Relaxed surfaces of SrN2O6 (Pa-3)

Miller indices refer to the conventional cell with roughly a = 7.7 Å. A slab's termination, or an adsorbate's site, needn't be the most stable one. Unless it was free, the lattice is the bulk crystal's, which may come from another functional.

A (111) slab (24 N, 72 O and 12 Sr atoms), relaxed in PBEsol:
108
Lattice="10.9606 0 0 5.4803 9.4921 0 0 0 28.6718" pbc="T T F"
O 6.454 1.649 7.797
O 3.682 3.078 7.797
O 6.305 4.765 7.797
O 12.461 3.113 7.878
O 7.426 6.637 7.878
O 12.995 9.235 7.878
N 6.958 0.718 8.435
N 2.623 3.108 8.435
N 6.86 5.667 8.435
N 0 0 9.594
O 1.151 0.502 9.601
O 9.951 0.746 9.601
O 9.909 5.642 9.645
O 12.08 5.761 9.645
N 10.961 6.328 9.638
O 10.892 7.582 9.645
O 5.34 8.245 9.601
O 6.912 0.742 9.715
O 2.667 3.136 9.715
Sr 5.48 3.164 9.727
O 6.862 5.615 9.715
Sr 11.058 3.156 10
Sr 8.164 7.829 10
Sr 13.659 7.999 10
O 4.069 0.643 10.151
O 8.369 3.202 10.151
O 4.003 5.647 10.151
N 4.459 0.525 11.334
N 8.277 3.6 11.334
N 3.705 5.368 11.334
O 5.123 1.429 11.882
O 7.161 3.722 11.882
O 4.157 4.341 11.882
O 9.325 3.88 11.984
O 13.898 6.136 11.984
O 9.658 8.968 11.984
O 11.321 1.703 12.278
O 12.308 3.639 12.27
O 7.958 6.505 12.27
O 6.775 8.328 12.278
O 12.615 8.84 12.27
O 14.785 8.953 12.278
N 11.992 2.585 12.872
N 7.203 7.306 12.872
N 13.686 9.093 12.872
O 12.342 2.414 14.061
O 6.88 7.089 14.061
O 13.66 9.481 14.061
Sr 0 0 14.336
Sr 5.48 0 14.336
Sr 2.74 4.746 14.336
Sr 8.22 4.746 14.336
O 10.888 5.076 14.287
N 10.961 6.328 14.287
O 12.081 6.891 14.287
O 9.913 7.017 14.287
O 6.528 2.475 14.385
O 4.359 2.601 14.385
N 5.48 3.164 14.384
O 5.553 4.416 14.385
O 2.781 0.011 14.611
O 9.561 2.403 14.611
O 4.099 7.078 14.611
N 2.754 0.399 15.8
N 9.238 2.186 15.8
N 4.449 6.907 15.8
O 1.655 0.539 16.394
O 3.825 0.653 16.401
O 9.666 1.164 16.394
O 8.483 2.987 16.401
O 4.133 5.853 16.401
O 5.12 7.789 16.394
O 6.782 0.524 16.688
O 2.543 3.356 16.688
O 7.116 5.612 16.688
O 12.284 5.151 16.79
O 9.28 5.77 16.79
O 11.318 8.063 16.79
N 12.736 4.124 17.338
N 8.164 5.893 17.338
N 11.982 8.968 17.338
O 12.438 3.845 18.521
O 8.071 6.29 18.521
O 12.372 8.849 18.521
Sr 2.782 1.493 18.672
Sr 8.276 1.663 18.672
Sr 5.382 6.336 18.672
Sr 10.961 6.328 18.944
O 5.549 1.911 19.027
N 5.48 3.164 19.033
O 4.361 3.732 19.027
O 6.532 3.85 19.027
O 9.579 3.878 18.957
O 13.774 6.357 18.957
O 9.529 8.75 18.957
N 0 0 19.078
O 11.101 1.247 19.071
O 6.49 8.747 19.071
O 15.29 8.99 19.071
N 9.581 3.825 20.237
N 13.818 6.384 20.237
N 9.483 8.775 20.237
O 3.446 0.257 20.793
O 9.015 2.855 20.793
O 3.98 6.379 20.793
O 10.136 4.728 20.875
O 12.759 6.414 20.875
O 9.987 7.843 20.875

A (100) slab (16 N, 48 O and 8 Sr atoms), relaxed in PBEsol:
72
Lattice="7.7503 0 0 0 7.7503 0 0 0 30.6054" pbc="T T F"
O 1.803 3.357 7.642
O 2.073 7.232 7.642
O 3.51 2.009 7.841
O 0.365 5.884 7.841
N 2.419 2.455 8.234
N 1.456 6.33 8.234
O 1.907 1.974 9.311
O 1.968 5.849 9.311
Sr 3.767 0.068 9.574
O 6.087 1.68 9.559
Sr 0.108 3.943 9.574
O 5.538 5.555 9.559
N 6.543 1.25 10.646
N 5.082 5.126 10.646
O 6.033 0.237 11.187
O 7.502 1.832 11.207
O 5.592 4.112 11.187
O 4.123 5.707 11.207
O 2.152 0.262 11.648
O 1.723 4.137 11.648
O 3.651 1.835 11.692
O 0.224 5.71 11.692
N 2.624 1.299 12.176
N 1.252 5.174 12.176
O 2.067 1.797 13.18
O 1.808 5.672 13.18
Sr 7.716 0.082 13.355
Sr 3.91 3.957 13.355
O 5.968 2.244 13.587
O 5.657 6.12 13.587
N 6.523 2.714 14.611
N 5.102 6.589 14.611
O 7.541 2.154 15.083
O 4.085 6.029 15.083
O 6.059 3.741 15.16
O 5.567 7.616 15.16
O 2.184 3.741 15.445
O 1.691 7.616 15.445
O 3.666 2.154 15.522
O 0.209 6.029 15.522
N 2.648 2.714 15.994
N 1.227 6.589 15.994
O 2.093 2.244 17.018
O 1.782 6.12 17.018
Sr 3.84 0.082 17.25
Sr 0.035 3.957 17.25
O 5.942 1.797 17.425
O 5.683 5.672 17.425
N 6.499 1.299 18.429
N 5.127 5.174 18.429
O 7.526 1.835 18.913
O 4.099 5.71 18.913
O 6.027 0.262 18.957
O 5.598 4.137 18.957
O 2.158 0.237 19.418
O 3.627 1.832 19.399
O 1.717 4.112 19.418
O 0.248 5.707 19.399
N 2.668 1.25 19.959
N 1.207 5.126 19.959
Sr 7.642 0.068 21.031
O 2.212 1.68 21.047
Sr 3.983 3.943 21.031
O 1.663 5.555 21.047
O 5.782 1.974 21.294
O 5.843 5.849 21.294
N 6.295 2.455 22.371
N 5.331 6.33 22.371
O 7.385 2.009 22.764
O 4.24 5.884 22.764
O 5.678 3.357 22.963
O 5.948 7.232 22.963

A (110) slab (16 N, 48 O and 8 Sr atoms), relaxed in PBEsol:
72
Lattice="7.7503 0 0 0 10.9606 0 0 0 26.3831" pbc="T T F"
O 4.682 1.318 7.243
O 4.806 10.094 7.209
N 4.503 0.191 7.761
O 6.007 7.211 8.107
O 1.789 9.201 8.219
O 3.975 0.153 8.935
O 3.648 5.272 8.888
O 7.565 6.031 9.075
N 6.515 6.694 9.116
N 1.309 9.71 9.247
O 0.231 10.336 9.247
Sr 3.985 2.673 9.317
Sr 4.064 8.486 9.273
N 2.721 5.427 9.72
O 2.41 6.562 10.135
O 2.104 4.41 10.153
O 6.096 3.806 10.292
O 5.937 6.854 10.253
O 6.21 1.638 10.393
O 1.947 9.595 10.351
O 2.158 1.469 10.749
N 6.652 2.764 10.739
O 5.671 9.721 10.987
O 7.618 2.856 11.516
Sr 0.044 5.565 11.664
Sr 0.107 10.894 11.8
N 2.672 1.742 11.861
O 3.731 2.425 11.902
O 4.155 8.535 11.988
N 5.176 9.255 12.05
O 0.295 8.167 12.081
N 1.305 8.19 12.834
O 2.144 1.342 12.917
O 5.584 4.419 13.085
O 1.901 7.126 13.108
O 5.708 9.512 13.15
O 1.833 4.188 13.233
O 5.776 6.575 13.275
O 1.708 9.282 13.298
O 6.019 1.399 13.466
N 5.18 5.511 13.549
N 1.301 4.446 14.333
O 4.171 5.534 14.302
O 0.28 5.166 14.395
O 7.606 0.316 14.481
N 6.548 0.999 14.522
Sr 3.982 2.807 14.583
Sr 3.919 8.136 14.719
O 3.742 10.845 14.867
O 1.796 3.98 15.396
O 6.033 1.271 15.634
N 2.777 10.937 15.644
O 2.335 1.102 15.99
O 5.822 4.106 16.032
O 2.062 6.846 16.13
O 2.221 9.895 16.091
O 6.286 7.139 16.248
O 5.98 9.29 16.23
N 6.596 8.273 16.663
Sr 0.11 0.067 17.066
O 4.106 3.365 17.136
N 5.184 3.99 17.136
Sr 0.189 5.215 17.11
N 2.639 7.006 17.267
O 3.69 7.67 17.308
O 0.099 2.587 17.448
O 7.523 8.429 17.496
O 5.664 4.5 18.164
O 2.131 6.49 18.276
N 0.628 2.549 18.622
O 0.807 1.422 19.14
O 0.931 3.607 19.174

A (221) slab (32 N, 96 O and 16 Sr atoms), relaxed in PBEsol with the first 64 atoms held:
144
Lattice="10.9606 0 0 5.4803 16.4409 0 0 0 28.1141" pbc="T T F"
N 4.489 3.401 11.77
O 13.642 12.674 11.859
O 15.024 15.202 11.854
O 5.213 4.384 12.056
Sr 5.48 12.787 12.182
Sr 10.961 12.787 12.182
O 11.228 4.749 12.309
O 6.897 10.372 12.51
O 8.279 12.9 12.506
N 11.952 5.733 12.595
O 4.157 2.586 12.664
O 12.075 10.271 12.796
O 9.905 10.368 12.768
O 7.165 2.426 12.867
O 9.335 2.485 12.949
N 10.961 9.717 12.952
O 1.359 2.04 13.075
N 14.692 15.275 13.062
O 4.099 10.538 13.174
O 10.902 8.511 13.294
N 8.22 2.818 13.419
O 2.473 0.221 13.491
Sr 2.74 8.22 13.474
Sr 8.22 8.22 13.474
N 8.22 13.623 13.529
O 13.968 16.219 13.458
O 5.539 7.929 13.655
O 12.342 5.903 13.775
N 1.749 1.166 13.886
O 15.082 14.401 13.873
N 5.48 6.724 13.997
O 7.106 13.956 13.999
O 9.276 14.014 14.081
O 6.536 6.072 14.18
O 4.366 6.17 14.152
O 12.284 13.855 14.285
O 8.162 3.541 14.443
O 9.543 6.069 14.438
N 4.489 10.708 14.354
O 5.213 11.691 14.639
Sr 5.48 3.654 14.766
Sr 10.961 3.654 14.766
O 11.228 12.056 14.892
O 1.417 1.238 15.094
O 2.798 3.766 15.089
O 4.157 9.893 15.247
N 11.952 13.04 15.178
O 6.595 1.137 15.379
O 4.424 1.235 15.352
N 5.48 0.583 15.535
O 7.165 9.733 15.45
O 9.335 9.792 15.533
N 9.212 6.141 15.645
O 12.319 9.347 15.659
O 9.579 1.405 15.757
O 10.902 15.818 15.877
O 8.488 7.086 16.041
N 8.22 10.125 16.002
N 2.74 4.489 16.113
O 13.434 7.528 16.074
Sr 8.22 15.527 16.058
Sr 13.701 15.527 16.058
O 5.539 15.237 16.238
O 12.342 13.21 16.358
O 3.627 5.203 7.521
O 12.402 5.287 7.591
O 6.35 3.516 8.076
N 2.567 5.32 8.143
O 7.459 1.714 8.62
N 6.928 2.807 8.917
O 7.322 15.667 9.304
O 2.604 5.479 9.416
O 4.397 7.814 9.435
O 8.41 5.868 9.499
Sr 5.311 5.406 9.628
Sr 11.026 5.376 9.761
O 6.095 13.922 9.778
O 1.116 2.864 10.01
O 9.908 3.029 9.995
O 14.579 12.129 9.986
O 6.976 3.198 10.133
O 12.394 12.21 10.145
N 6.761 14.895 10.126
N 10.944 2.339 10.18
O 10.848 1.151 10.547
O 6.878 11.134 10.483
O 4.086 3.227 10.591
N 8.281 6.383 10.643
N 3.896 7.889 10.577
N 13.554 12.327 10.633
O 5.426 0.586 10.783
O 3.171 8.834 10.929
Sr 2.706 0.885 11.01
Sr 8.196 1.003 10.99
O 7.944 9.281 10.961
O 7.155 6.546 11.146
N 10.967 15.81 11.097
O 9.315 6.72 11.285
N 7.243 10.263 11.288
O 9.908 15.157 11.27
O 12.081 15.257 11.252
O 4.132 6.949 11.411
O 6.898 15.153 11.375
O 12.26 6.557 11.705
O 9.614 5.267 16.454
N 12.721 8.503 16.471
O 1.622 4.801 16.598
O 3.792 4.891 16.666
N 5.462 14.072 16.703
O 6.738 4.948 16.837
O 9.492 13.422 16.884
O 15.298 13.551 16.898
N 9.839 1.546 16.996
O 8.15 10.852 17.025
O 6.508 13.428 16.956
Sr 5.443 10.919 17.216
O 10.579 2.478 17.349
O 5.889 3.013 17.334
Sr 10.94 11.034 17.486
O 13.832 11.041 17.482
N 6.556 4.007 17.682
O 12.432 8.595 17.688
O 9.335 0.728 17.801
N 9.57 13.831 18.091
O 4.35 8.531 18.228
O 9.547 8.696 18.181
O 6.519 8.415 18.277
Sr 2.647 6.45 18.426
O 9.058 14.945 18.376
N 5.405 7.887 18.488
Sr 8.376 6.362 18.563
N 13.863 11.354 18.719
O 7.052 4.111 18.82
O 11.071 6.344 18.823
O 5.321 6.72 18.942
O 10.144 13.131 18.934
O 4.021 11.474 19.275
O 12.797 11.525 19.327
N 9.548 9.003 19.419
N 11.116 5.394 19.687
O 10.081 10.066 19.777
O 10.06 4.911 20.101
O 12.246 5.005 20.068
O 9.012 8.216 20.233
